Relaxed crystal structures

Na2S·5H2O (Cmcm), relaxed in r2SCAN+rVV10:
{"group": "Cmcm", "cell": {"a": 6.375, "b": 12.358, "c": 8.562}, "sites": [["Na", "4a", 0, 0, 0], ["Na", "4c", 0, 0.4545, 0.25], ["S", "4c", 0, 0.6867, 0.25], ["O", "16h", 0.2596, 0.8774, 0.0739], ["O", "4c", 0, 0.0919, 0.25], ["H", "16h", 0.3275, 0.8511, 0.9782], ["H", "16h", 0.1863, 0.8152, 0.1205], ["H", "8g", 0.1237, 0.1385, 0.25]]}

Na8(O2)(OH)6 (P-1), relaxed in r2SCAN+rVV10:
{"group": "P-1", "cell": {"a": 6.503, "b": 6.153, "c": 6.296, "alpha": 67.93, "beta": 94.21, "gamma": 88.8}, "sites": [["Na", "2i", 0.3087, 0.1817, -0.0234], ["Na", "2i", 0.8181, 0.2679, 0.0654], ["Na", "2i", 0.1624, 0.2452, 0.5031], ["Na", "2i", 0.6575, 0.2792, 0.5843], ["O", "2i", 0.9611, 0.0585, 0.8716], ["O", "2i", 0.421, -0.0028, 0.7401], ["O", "2i", 0.1383, 0.5314, 0.7003], ["O", "2i", 0.6207, 0.5503, 0.7584], ["H", "2i", 0.491, 0.8861, 0.6908], ["H", "2i", 1.0402, 0.4088, 0.7416], ["H", "2i", 0.4841, 0.5375, 0.81]]}

Na8(O2)(OH)6 (P-1), relaxed in r2SCAN+rVV10:
{"group": "P-1", "cell": {"a": 6.175, "b": 8.855, "c": 9.218, "alpha": 92.28, "beta": 105.41, "gamma": 107.15}, "sites": [["Na", "2i", 0.1671, 0.3527, 0.1701], ["Na", "2i", 0.2087, 0.8569, 0.6871], ["Na", "2i", 0.2465, 0.1736, 0.8302], ["Na", "2i", 0.2489, 0.6658, 0.342], ["Na", "2i", 0.2636, 0.3574, 0.5308], ["Na", "2i", 0.2734, 0.0539, 0.3777], ["Na", "2i", 0.2727, 0.5589, 0.8841], ["Na", "2i", 0.2953, 0.8931, 0.0486], ["O", "2i", 0.0006, 0.9243, 0.8441], ["O", "2i", 0.0058, 0.5806, 0.6584], ["O", "2i", 0.0454, 0.0868, 0.5366], ["O", "2i", 0.0586, 0.5828, 0.0479], ["O", "2i", 0.4656, 0.181, 0.0735], ["O", "2i", 0.4702, 0.4266, 0.7823], ["O", "2i", 0.4722, 0.6887, 0.5923], ["O", "2i", 0.4796, 0.9083, 0.3], ["H", "2i", 0.1065, 0.0831, 0.0947], ["H", "2i", 0.1235, 0.5901, 0.6049], ["H", "2i", 0.379, 0.1105, 0.6378], ["H", "2i", 0.3971, 0.6019, 0.1558], ["H", "2i", 0.4609, 0.2028, 0.1759], ["H", "2i", 0.469, 0.6085, 0.6607]]}
